Relaxed structures from a DFT study of these cases:
- Ge on In's site with added H near the interface of amorphous Al2O3 on amorphous In3GaZn2O8
- Ge on In's site near the interface of amorphous Al2O3 on amorphous In3GaZn2O8

They can include metastable forms and reference structures, such as a clean host or a free molecule. Learned potentials proposed many of the starting structures, and made any amorphous part.

A periodic cell (Al52Ga10GeIn29O158Zn20, net moment 1 μB), relaxed in r2SCAN:
270
Lattice="11 0 0 0 11 0 0 0 26.1985" pbc="T T T"
O 7.545 9.484 0.238
O 0.338 10.072 0.203
In 8.238 3.531 0.401
In 2.558 3.76 0.647
O 5.545 7.166 0.613
Zn 6.951 0.246 0.828
Zn 3.595 0.353 0.777
O 9.219 5.201 1.007
O 5.971 3.198 1.148
Ga 5.73 5.277 1.052
In 3.471 7.47 1.11
In 9.398 9.117 1.085
O 1.317 7.738 1.158
O 3.853 5.232 1.419
In 0.091 6.031 1.424
Zn 0.049 2.438 1.627
O 9.181 2.259 1.713
O 3.268 9.688 1.74
O 3.282 2.051 1.911
Zn 1.333 9.725 1.966
O 1.032 4.002 2.273
O 5.846 0.13 2.43
O 9.436 7.507 2.415
O 0.857 0.808 2.565
O 8.842 10.544 2.562
Zn 8.45 5.748 2.716
In 5.324 2.137 2.799
O 6.518 5.641 2.761
O 3.934 7.281 3.173
Zn 4.122 5.21 3.428
Ga 10.312 0.12 3.506
Ga 2.33 1.564 3.479
Zn 8.863 2.759 3.535
O 0.56 6.528 3.62
O 0.225 9.46 3.632
In 4.277 9.481 3.579
O 7.157 1.998 3.942
O 9.429 4.534 4.026
Ga 10.186 7.751 4.127
O 4.701 3.542 4.207
O 6.148 8.948 4.22
In 7.257 10.727 4.153
O 3.546 0.401 4.28
In 0.635 4.455 4.33
Zn 2.302 7.144 4.291
O 10.039 1.533 4.607
In 6.402 6.907 4.584
O 2.644 5.312 4.828
O 1.764 2.601 4.898
O 8.532 7.154 5.025
O 2.925 8.745 5.218
Zn 1.159 9.524 5.376
In 6.307 2.917 5.628
O 8.831 10.203 5.585
O 6.833 5.029 5.723
O 10.842 8.121 5.912
O 6.321 0.535 5.979
Zn 4.292 0.548 6.057
In 8.947 5.033 6.074
In 3.129 3.926 6.208
O 0.095 4.869 6.33
O 5.133 6.95 6.276
In 9.155 1.09 6.479
Zn 1.178 1.609 6.535
O 4.513 2.422 6.64
O 8.118 2.992 6.778
In 8.866 8.445 6.844
O 1.195 10.676 6.875
Zn 0.379 6.593 7.094
In 3.844 8.267 7.115
Zn 5.835 5.52 7.359
O 10.621 1.982 7.548
O 4.305 10.321 7.624
O 9.344 6.471 7.682
O 2.111 2.873 7.752
O 1.764 7.78 7.919
O 7.148 8.804 7.991
In 6.427 10.808 7.981
O 4.14 4.764 8.129
Ga 0.905 9.488 8.221
O 8.34 0.595 8.392
In 3.99 2.598 8.721
O 10.149 9.182 8.816
In 7.758 2.804 8.874
O 5.925 1.716 8.957
O 6.769 4.913 9.013
In 0.371 3.101 9.088
O 4.356 8.013 9.211
Zn 8.618 5.626 9.262
O 9.428 3.89 9.713
O 1.798 9.708 9.844
In 3.938 10.139 9.822
Zn 2.263 7.603 9.901
In 6.497 8.149 9.859
O 3.247 1.111 10.005
In 4.755 5.287 10.104
In 9.271 0.093 10.168
O 10.818 1.43 10.411
O 1.837 3.846 10.395
O 8.425 7.218 10.448
Ga 10.108 8.06 10.353
O 6.021 10.158 10.382
Zn 1.461 0.506 10.629
O 0.513 6.935 10.655
O 4.61 3.311 10.753
O 7.935 1.692 10.894
Zn 5.941 1.737 10.957
O 3.245 6.521 11.265
O 5.809 6.624 11.35
O 9.866 9.532 11.533
Ga 2.962 2.801 11.567
In 9.268 2.936 11.841
In 1.402 5.368 11.897
O 3.669 9.238 11.904
Zn 7.828 6.38 12.171
O 2.105 1.312 12.307
Ge 4.445 7.564 12.32
O 10.857 3.988 12.454
O 7.963 4.536 12.61
Zn 5.635 10.345 12.628
O 5.283 1.196 12.682
O 2.872 4.121 12.855
O 5.927 8.485 12.888
O 10.031 1.372 13.309
Ga 9.919 8.983 13.304
O 8.619 7.645 13.458
Ga 0.851 1.413 13.608
In 2.44 9.4 13.58
O 0.618 8.329 13.725
O 3.574 7.396 13.865
O 0.875 5.643 14.048
Ga 5.899 1.992 14.202
O 5.686 3.846 14.233
Al 10.965 4.174 14.186
Al 7.519 4.177 14.279
Zn 3.898 4.531 14.311
O 7.707 2.382 14.456
O 1.36 10.9 14.534
In 7.104 8.511 14.622
O 6.443 10.498 14.629
O 0.945 2.838 14.76
O 9.447 9.912 14.844
Al 0.711 7.066 14.971
O 9.452 4.436 15.082
In 9.155 1.059 15.217
O 7.286 5.667 15.359
O 3.084 9.304 15.61
Al 3.69 7.588 15.818
O 5.257 1.541 15.929
O 4.072 5.737 15.892
O 10.179 7.228 15.868
Al 8.965 5.924 15.978
O 5.627 7.652 15.954
O 1.963 6.873 16.156
Al 1.866 10.472 16.233
Al 6.18 0.046 16.273
O 3.01 3.502 16.302
Al 9.764 8.947 16.328
Al 5.784 5.822 16.405
Al 1.251 2.616 16.529
O 8.075 8.463 16.637
O 10.405 2.029 16.716
Al 2.383 5.17 16.671
O 7.853 0.372 16.802
O 2.079 1.096 16.847
Al 4.542 2.843 16.947
O 0.321 9.675 16.91
O 0.644 4.317 17.012
O 5.741 4.156 17.229
Al 9.784 3.568 17.37
O 5.504 9.829 17.365
Al 6.538 8.256 17.502
O 8.887 5.148 17.563
O 8.046 2.866 17.825
O 3.866 7.737 17.849
O 6.619 6.395 17.971
Al 7.263 4.427 18.131
O 2.614 10.219 18.163
Al 7.92 1.212 18.35
Al 4.113 9.385 18.348
O 4.211 2.008 18.445
O 2.542 5.307 18.426
Al 0.848 9.61 18.65
Al 2.547 1.107 18.688
O 1.439 2.571 18.742
Al 2.716 6.959 18.941
Al 1.101 4.374 19.062
O 6.469 0.598 19.167
O 10.212 3.493 19.169
O 1.331 7.995 19.15
O 10.153 9.1 19.249
O 6.811 8.547 19.251
O 9.336 0.876 19.363
O 0.036 5.761 19.434
O 0.819 0.21 19.516
Al 10.894 1.846 19.496
Al 7.203 6.813 19.698
O 7.491 4.744 19.878
Al 9.43 5.044 19.937
Al 10.659 7.444 19.899
Al 5.068 1.55 19.965
O 8.917 6.819 20.023
O 4.523 9.369 20.137
Al 6.369 10.004 20.299
Al 9.465 10.346 20.258
O 3.338 0.88 20.389
O 3.423 6.789 20.544
O 1.828 4.312 20.878
O 5.919 6.405 20.873
O 5.897 2.846 20.961
O 7.962 10.221 21.075
O 0.445 1.907 21.236
Al 6.116 4.648 21.322
Al 4.813 7.775 21.307
Al 0.955 0.197 21.439
O 5.551 0.379 21.385
O 2.066 9.824 21.531
Al 3.781 10.49 21.484
O 9.82 4.648 21.623
Al 2.923 5.502 21.632
O 0.134 7.444 21.614
O 10.414 10.408 21.717
O 6.152 8.803 21.968
Al 1.352 3.103 22.075
O 4.342 4.584 22.199
Al 6.487 1.691 22.306
Al 1.681 8.163 22.388
Al 0.086 5.769 22.52
O 3.604 8.281 22.584
O 8.15 2.295 22.684
Al 7.536 9.588 22.668
O 7.162 4.861 22.827
O 1.866 6.307 22.792
O 2.743 2.42 22.993
Al 8.796 4.095 22.965
O 0.615 4.049 23.323
O 3.959 10.92 23.294
O 0.997 0.423 23.415
Al 10.441 10.017 23.423
Al 4.117 3.41 23.512
O 8.964 8.915 23.471
O 7.002 0.094 23.568
O 5.563 2.397 23.684
O 9.797 5.901 23.765
Al 2.627 0.867 23.874
O 0.724 8.811 23.857
O 4.972 6.435 24.064
Al 6.521 5.766 24.233
Al 4.11 7.903 24.216
Al 8.523 1.514 24.264
Al 9.218 7.391 24.422
Al 5.385 10.802 24.358
O 9.816 0.333 24.56
O 9.317 3.366 24.593
O 7.519 7.125 24.835
O 5.351 9.097 24.816
Al 0.048 3.854 24.96
O 3.981 3.396 25.293
O 2.783 8.042 25.348
Al 0.508 0.612 25.369
O 2.326 0.625 25.551
Al 5.659 2.588 25.593
O 6.564 4.611 25.573
Al 0.988 8.411 25.627
O 7.438 1.791 25.655
O 5.161 0.769 25.831
O 10.232 7.776 25.803
Al 6.518 8.219 25.83
O 0.43 2.336 25.859
O 0.994 4.96 25.961

A periodic cell (Al52Ga10GeIn29O158Zn20, charge +1), relaxed in r2SCAN:
270
Lattice="11 0 0 0 11 0 0 0 26.1985" pbc="T T T"
O 0.362 10.127 0.208
In 8.294 3.515 0.319
O 7.533 9.463 0.257
In 2.537 3.764 0.614
O 5.567 7.122 0.608
Zn 6.905 0.214 0.849
Zn 3.564 0.377 0.778
O 9.245 5.194 0.994
Ga 5.731 5.235 1.059
In 3.494 7.462 1.11
In 9.397 9.157 1.112
O 5.956 3.186 1.157
O 1.346 7.774 1.187
O 3.849 5.22 1.424
In 0.098 6.073 1.418
Zn 0.036 2.49 1.588
O 9.171 2.271 1.709
O 3.274 9.707 1.738
O 3.279 2.071 1.917
Zn 1.336 9.757 1.963
O 1.032 4.02 2.281
O 9.414 7.52 2.427
O 5.827 0.125 2.47
O 0.844 0.847 2.556
O 8.823 10.572 2.577
Zn 8.447 5.744 2.679
In 5.311 2.145 2.81
O 6.519 5.628 2.773
O 3.957 7.286 3.175
Zn 4.092 5.2 3.417
Ga 10.309 0.165 3.486
Ga 2.315 1.591 3.47
Zn 8.842 2.781 3.515
O 0.553 6.553 3.626
O 0.206 9.492 3.624
In 4.285 9.508 3.565
O 7.144 2.01 3.952
O 9.417 4.55 4.023
Ga 10.171 7.768 4.126
O 4.68 3.547 4.23
In 7.25 10.736 4.169
O 3.525 0.42 4.282
In 0.62 4.474 4.321
Zn 2.305 7.158 4.263
O 6.136 8.959 4.254
O 10.018 1.556 4.61
In 6.384 6.909 4.564
O 2.631 5.329 4.835
O 1.749 2.615 4.898
O 8.515 7.167 5.036
O 2.92 8.758 5.199
Zn 1.155 9.54 5.35
In 6.302 2.924 5.637
O 8.814 10.216 5.599
O 6.822 5.035 5.725
O 10.83 8.145 5.908
Zn 4.281 0.563 6.049
O 6.315 0.553 5.991
In 8.934 5.059 6.06
In 3.13 3.913 6.177
O 0.078 4.878 6.327
O 5.123 6.952 6.268
In 9.138 1.107 6.474
Zn 1.162 1.616 6.522
O 4.509 2.429 6.654
O 8.115 3.009 6.787
In 8.851 8.455 6.833
O 1.216 10.684 6.856
Zn 0.376 6.609 7.067
In 3.843 8.285 7.085
Zn 5.817 5.522 7.349
O 10.618 1.944 7.57
O 4.288 10.33 7.604
O 2.1 2.884 7.736
O 9.344 6.49 7.677
O 1.764 7.797 7.896
O 7.138 8.804 7.978
In 6.407 10.816 7.989
O 4.135 4.773 8.137
Ga 0.908 9.505 8.199
O 8.323 0.599 8.383
In 3.965 2.617 8.73
O 10.152 9.213 8.802
O 5.914 1.747 8.946
In 7.745 2.814 8.876
O 6.766 4.934 9.008
In 0.367 3.104 9.078
Zn 8.62 5.635 9.246
O 4.35 8.037 9.192
O 9.422 3.896 9.693
In 6.492 8.177 9.845
O 1.79 9.723 9.83
In 3.925 10.136 9.802
Zn 2.268 7.602 9.866
O 3.26 1.105 10.008
In 9.289 0.11 10.13
In 4.772 5.273 10.103
Ga 10.113 8.083 10.33
O 6.005 10.197 10.278
O 10.825 1.438 10.411
O 1.854 3.829 10.371
O 8.426 7.25 10.41
Zn 1.472 0.534 10.619
O 0.507 6.945 10.611
O 4.611 3.306 10.765
Zn 5.927 1.674 10.937
O 7.933 1.682 10.876
O 3.256 6.514 11.208
O 5.822 6.658 11.305
O 9.856 9.558 11.505
Ga 2.97 2.822 11.603
In 9.251 2.934 11.833
In 1.397 5.367 11.846
O 3.595 9.191 11.922
Zn 7.864 6.401 12.128
O 2.1 1.317 12.322
Ge 4.455 7.562 12.284
O 10.887 3.939 12.402
O 7.956 4.559 12.534
O 5.266 1.236 12.696
O 5.907 8.545 12.834
Zn 5.609 10.403 12.815
O 2.86 4.156 12.862
O 10.002 1.393 13.308
Ga 9.89 9.034 13.288
O 8.601 7.687 13.408
In 2.359 9.517 13.52
Ga 0.822 1.469 13.611
O 0.604 8.373 13.687
O 3.76 7.094 13.839
O 0.811 5.704 13.94
Al 10.954 4.208 14.128
Zn 3.999 4.964 14.089
Ga 5.83 2.151 14.184
O 5.683 3.995 14.163
Al 7.545 4.248 14.231
O 7.66 2.442 14.431
O 1.322 10.951 14.548
In 7.071 8.448 14.615
O 6.43 10.444 14.655
O 0.916 2.887 14.763
O 9.439 9.947 14.833
O 9.413 4.506 14.942
Al 0.692 7.089 14.924
In 9.107 1.103 15.213
O 7.282 5.733 15.331
O 3.037 9.25 15.501
O 10.164 7.244 15.827
Al 3.684 7.559 15.845
O 5.227 1.574 15.879
O 4.07 5.72 15.978
Al 8.971 5.921 15.951
O 5.609 7.655 15.969
O 1.951 6.833 16.089
Al 1.85 10.455 16.232
Al 6.147 0.071 16.26
Al 9.748 8.959 16.303
O 2.95 3.478 16.384
Al 5.792 5.812 16.42
Al 1.234 2.627 16.535
O 8.063 8.482 16.625
O 10.371 2.042 16.706
Al 2.385 5.15 16.68
O 7.814 0.402 16.792
O 2.032 1.082 16.849
Al 4.512 2.856 16.94
O 0.309 9.654 16.904
O 0.594 4.312 17.055
O 5.762 4.134 17.216
O 5.481 9.845 17.359
Al 9.787 3.549 17.451
O 8.871 5.114 17.51
Al 6.536 8.272 17.5
O 3.829 7.754 17.835
O 8.05 2.846 17.886
O 6.622 6.395 17.975
Al 7.27 4.409 18.14
O 2.602 10.196 18.123
Al 7.915 1.188 18.369
O 4.211 1.971 18.421
O 2.511 5.32 18.433
Al 4.109 9.39 18.365
Al 0.829 9.595 18.648
Al 2.529 1.094 18.677
O 1.418 2.556 18.762
Al 2.708 6.962 18.95
Al 1.091 4.369 19.076
O 6.471 0.566 19.195
O 10.195 3.481 19.241
O 1.318 7.985 19.161
O 6.811 8.548 19.249
O 10.145 9.084 19.267
O 9.338 0.849 19.375
O 0.826 0.19 19.527
Al 10.893 1.827 19.528
O 0.015 5.741 19.488
Al 7.204 6.811 19.697
Al 5.054 1.519 19.944
O 7.497 4.735 19.888
Al 10.657 7.435 19.93
Al 9.421 5.038 20.026
O 8.909 6.815 20.061
O 4.523 9.355 20.147
Al 6.374 9.983 20.325
Al 9.464 10.325 20.282
O 3.347 0.843 20.372
O 3.438 6.781 20.537
O 5.881 2.834 20.932
O 1.843 4.294 20.87
O 5.923 6.395 20.872
O 7.965 10.199 21.107
O 0.446 1.89 21.26
Al 6.099 4.643 21.311
Al 4.816 7.76 21.312
O 5.543 0.359 21.413
Al 0.953 0.179 21.453
Al 3.777 10.467 21.504
Al 2.937 5.487 21.617
O 0.147 7.429 21.64
O 2.067 9.814 21.553
O 9.771 4.664 21.727
O 10.417 10.388 21.737
O 6.162 8.777 21.969
Al 1.38 3.086 22.074
O 4.351 4.565 22.189
Al 6.426 1.7 22.266
Al 1.696 8.151 22.408
Al 0.138 5.763 22.57
O 3.624 8.284 22.589
O 8.117 2.163 22.686
Al 7.559 9.513 22.682
O 7.152 4.789 22.818
O 1.92 6.311 22.788
Al 8.716 3.893 22.918
O 2.773 2.386 22.967
O 0.687 4.057 23.312
O 3.952 10.895 23.326
O 0.989 0.414 23.44
Al 10.469 9.995 23.445
Al 4.12 3.398 23.51
O 8.997 8.873 23.488
O 7.024 -0.001 23.639
O 5.563 2.369 23.682
Al 2.623 0.865 23.887
O 0.75 8.8 23.882
O 10.088 5.954 23.971
O 5.013 6.415 24.048
Al 8.359 1.254 24.241
Al 6.554 5.725 24.231
Al 4.123 7.865 24.217
Al 5.371 10.754 24.387
Al 9.29 7.382 24.484
O 9.796 0.293 24.572
O 9.287 3.469 24.56
O 7.571 7.076 24.836
O 5.367 9.05 24.826
Al 10.988 4.043 24.915
O 3.988 3.393 25.287
Al 0.479 0.693 25.365
O 2.806 8.034 25.359
O 2.305 0.731 25.571
Al 5.658 2.582 25.605
O 6.567 4.568 25.571
O 7.426 1.757 25.662
Al 1.013 8.443 25.654
O 5.154 0.747 25.845
O 0.371 2.437 25.822
Al 6.547 8.171 25.827
O 10.246 7.838 25.883
O 1.031 5.024 25.976

A periodic cell (Al52Ga10GeIn29O158Zn20, charge +1), relaxed in r2SCAN:
270
Lattice="11 0 0 0 11 0 0 0 26.1985" pbc="T T T"
O 0.33 10.075 0.217
O 7.537 9.482 0.253
In 8.247 3.523 0.394
In 2.553 3.762 0.648
O 5.549 7.164 0.634
Zn 6.926 0.24 0.829
Zn 3.585 0.354 0.777
O 9.216 5.192 1.025
Ga 5.73 5.273 1.06
In 3.473 7.467 1.113
In 9.393 9.124 1.089
O 5.968 3.199 1.162
O 1.32 7.741 1.171
O 3.851 5.229 1.431
In 0.081 6.043 1.415
Zn 0.048 2.442 1.626
O 9.181 2.252 1.721
O 3.265 9.691 1.749
O 3.283 2.05 1.922
Zn 1.33 9.726 1.967
O 1.032 3.998 2.282
O 9.429 7.509 2.42
O 5.842 0.123 2.453
O 0.856 0.81 2.575
O 8.838 10.538 2.582
Zn 8.444 5.747 2.722
In 5.321 2.137 2.806
O 6.512 5.639 2.782
O 3.941 7.282 3.18
Zn 4.114 5.204 3.431
Ga 10.311 0.126 3.507
Ga 2.329 1.564 3.482
Zn 8.86 2.756 3.535
O 0.555 6.53 3.626
O 0.222 9.462 3.637
In 4.281 9.486 3.575
O 7.153 1.997 3.954
O 9.424 4.53 4.036
Ga 10.183 7.755 4.125
O 4.694 3.539 4.225
In 7.257 10.726 4.162
O 3.544 0.402 4.292
In 0.63 4.458 4.327
Zn 2.3 7.143 4.277
O 6.136 8.953 4.261
O 10.031 1.53 4.619
In 6.392 6.906 4.585
O 2.639 5.313 4.838
O 1.759 2.599 4.903
O 8.526 7.151 5.027
O 2.917 8.743 5.215
Zn 1.157 9.526 5.373
In 6.308 2.916 5.637
O 8.827 10.201 5.596
O 6.834 5.027 5.734
O 10.836 8.123 5.915
O 6.336 0.541 6.002
Zn 4.305 0.545 6.057
In 8.945 5.034 6.075
In 3.129 3.906 6.192
O 0.093 4.866 6.333
O 5.113 6.926 6.267
In 9.145 1.088 6.485
Zn 1.162 1.612 6.535
O 4.515 2.42 6.65
O 8.114 2.993 6.792
In 8.863 8.438 6.835
O 1.185 10.678 6.873
Zn 0.381 6.593 7.08
In 3.844 8.264 7.095
Zn 5.823 5.509 7.359
O 10.61 1.986 7.555
O 4.303 10.308 7.607
O 9.347 6.469 7.684
O 2.108 2.871 7.751
O 1.762 7.782 7.908
O 7.14 8.773 7.964
In 6.426 10.793 8
O 4.135 4.763 8.142
Ga 0.902 9.489 8.214
O 8.34 0.582 8.398
In 3.985 2.6 8.725
O 10.148 9.189 8.811
In 7.757 2.802 8.882
O 5.93 1.734 8.955
O 6.761 4.932 9.02
In 0.37 3.101 9.091
O 4.355 7.999 9.191
Zn 8.618 5.623 9.258
O 9.421 3.887 9.711
In 6.493 8.14 9.834
O 1.798 9.7 9.836
In 3.94 10.12 9.805
Zn 2.253 7.6 9.882
O 3.268 1.086 9.984
In 4.746 5.281 10.112
In 9.289 0.106 10.161
Ga 10.098 8.071 10.343
O 6.033 10.163 10.262
O 10.843 1.421 10.4
O 1.835 3.866 10.387
O 8.415 7.23 10.43
Zn 1.492 0.514 10.62
O 0.497 6.942 10.636
O 4.6 3.305 10.758
Zn 5.929 1.684 10.944
O 7.939 1.682 10.89
O 3.237 6.54 11.251
O 5.799 6.645 11.324
O 9.846 9.544 11.518
Ga 2.954 2.841 11.583
In 9.245 2.94 11.857
In 1.386 5.389 11.89
O 3.674 9.262 11.901
Zn 7.834 6.396 12.16
O 2.11 1.343 12.297
Ge 4.442 7.582 12.304
O 10.854 3.985 12.429
O 7.936 4.55 12.572
O 5.288 1.202 12.687
Zn 5.575 10.355 12.774
O 2.871 4.168 12.852
O 5.931 8.5 12.864
O 10.027 1.373 13.297
Ga 9.906 9.011 13.299
O 8.613 7.667 13.434
Ga 0.848 1.425 13.598
In 2.43 9.395 13.58
O 0.603 8.342 13.702
O 3.577 7.407 13.849
O 0.848 5.667 14.015
Ga 5.891 2.038 14.198
O 5.683 3.882 14.218
Al 10.953 4.189 14.162
Al 7.525 4.21 14.26
Zn 3.888 4.559 14.323
O 7.705 2.404 14.422
O 1.365 10.913 14.519
In 7.098 8.486 14.629
O 0.935 2.856 14.743
O 6.42 10.472 14.651
O 9.438 9.93 14.839
O 9.42 4.474 15.006
Al 0.693 7.08 14.955
In 9.143 1.079 15.212
O 7.275 5.706 15.336
O 3.074 9.311 15.601
Al 3.68 7.598 15.832
O 5.251 1.557 15.914
O 4.064 5.753 15.9
O 10.163 7.244 15.851
Al 8.96 5.929 15.959
O 5.615 7.666 15.959
O 1.949 6.877 16.135
Al 1.86 10.485 16.231
Al 6.165 0.057 16.283
O 3.002 3.517 16.29
Al 9.755 8.963 16.326
Al 5.78 5.836 16.406
Al 1.239 2.631 16.515
O 8.065 8.484 16.636
O 10.39 2.049 16.697
Al 2.365 5.18 16.674
O 7.839 0.393 16.794
O 2.066 1.112 16.838
Al 4.535 2.857 16.942
O 0.314 9.686 16.903
O 0.629 4.326 17.003
O 5.744 4.164 17.214
Al 9.779 3.565 17.405
O 5.492 9.84 17.373
O 8.878 5.141 17.532
Al 6.532 8.27 17.509
O 8.042 2.869 17.843
O 3.848 7.748 17.847
O 6.618 6.405 17.97
Al 7.26 4.434 18.132
O 2.606 10.231 18.151
Al 7.915 1.214 18.356
O 4.207 2.017 18.436
O 2.529 5.316 18.426
Al 4.102 9.395 18.357
Al 0.839 9.618 18.647
Al 2.541 1.117 18.684
O 1.429 2.578 18.745
Al 2.709 6.965 18.95
Al 1.1 4.379 19.081
O 6.464 0.601 19.17
O 10.207 3.497 19.189
O 1.325 8.004 19.151
O 10.146 9.104 19.247
O 6.807 8.554 19.257
O 9.336 0.876 19.363
O 0.028 5.763 19.442
O 0.818 0.213 19.521
Al 10.892 1.847 19.513
Al 7.2 6.818 19.703
O 7.491 4.755 19.878
Al 10.656 7.45 19.905
Al 5.064 1.558 19.961
Al 9.425 5.051 19.964
O 8.914 6.826 20.032
O 4.516 9.374 20.143
Al 6.364 10.009 20.308
Al 9.461 10.346 20.262
O 3.34 0.885 20.381
O 3.419 6.791 20.548
O 1.829 4.314 20.885
O 5.916 6.412 20.879
O 5.891 2.856 20.961
O 7.958 10.225 21.082
O 0.445 1.907 21.247
Al 6.109 4.657 21.331
Al 4.807 7.782 21.312
Al 0.95 0.196 21.446
O 5.548 0.388 21.391
O 2.07 9.832 21.543
Al 3.78 10.503 21.486
O 9.815 4.65 21.643
Al 2.921 5.507 21.641
O 0.134 7.447 21.62
O 10.411 10.404 21.722
O 6.145 8.812 21.975
Al 1.354 3.104 22.083
O 4.34 4.59 22.211
Al 6.475 1.704 22.303
Al 1.68 8.165 22.397
Al 0.086 5.772 22.536
O 3.601 8.274 22.593
O 8.142 2.289 22.691
Al 7.536 9.586 22.673
O 7.158 4.859 22.835
O 1.864 6.309 22.802
O 2.744 2.416 23
Al 8.786 4.077 22.972
O 0.621 4.05 23.33
O 3.959 10.92 23.301
O 0.989 0.423 23.426
Al 10.438 10.014 23.428
Al 4.113 3.413 23.521
O 8.962 8.912 23.48
O 7.008 0.092 23.585
O 5.559 2.399 23.693
O 9.813 5.904 23.79
Al 2.622 0.863 23.88
O 0.722 8.811 23.868
O 4.973 6.432 24.093
Al 6.523 5.763 24.245
Al 4.108 7.901 24.224
Al 8.492 1.479 24.263
Al 9.22 7.391 24.434
Al 5.383 10.8 24.364
O 9.807 0.326 24.569
O 9.312 3.366 24.601
O 7.521 7.12 24.85
O 5.349 9.095 24.827
Al 0.042 3.86 24.962
O 3.978 3.395 25.305
Al 0.5 0.616 25.37
O 2.783 8.044 25.359
O 2.318 0.623 25.558
Al 5.657 2.591 25.603
O 6.565 4.606 25.586
Al 0.989 8.414 25.635
O 7.43 1.786 25.667
O 5.159 0.766 25.843
O 10.233 7.774 25.822
Al 6.516 8.213 25.838
O 0.429 2.341 25.865
O 0.989 4.961 25.971
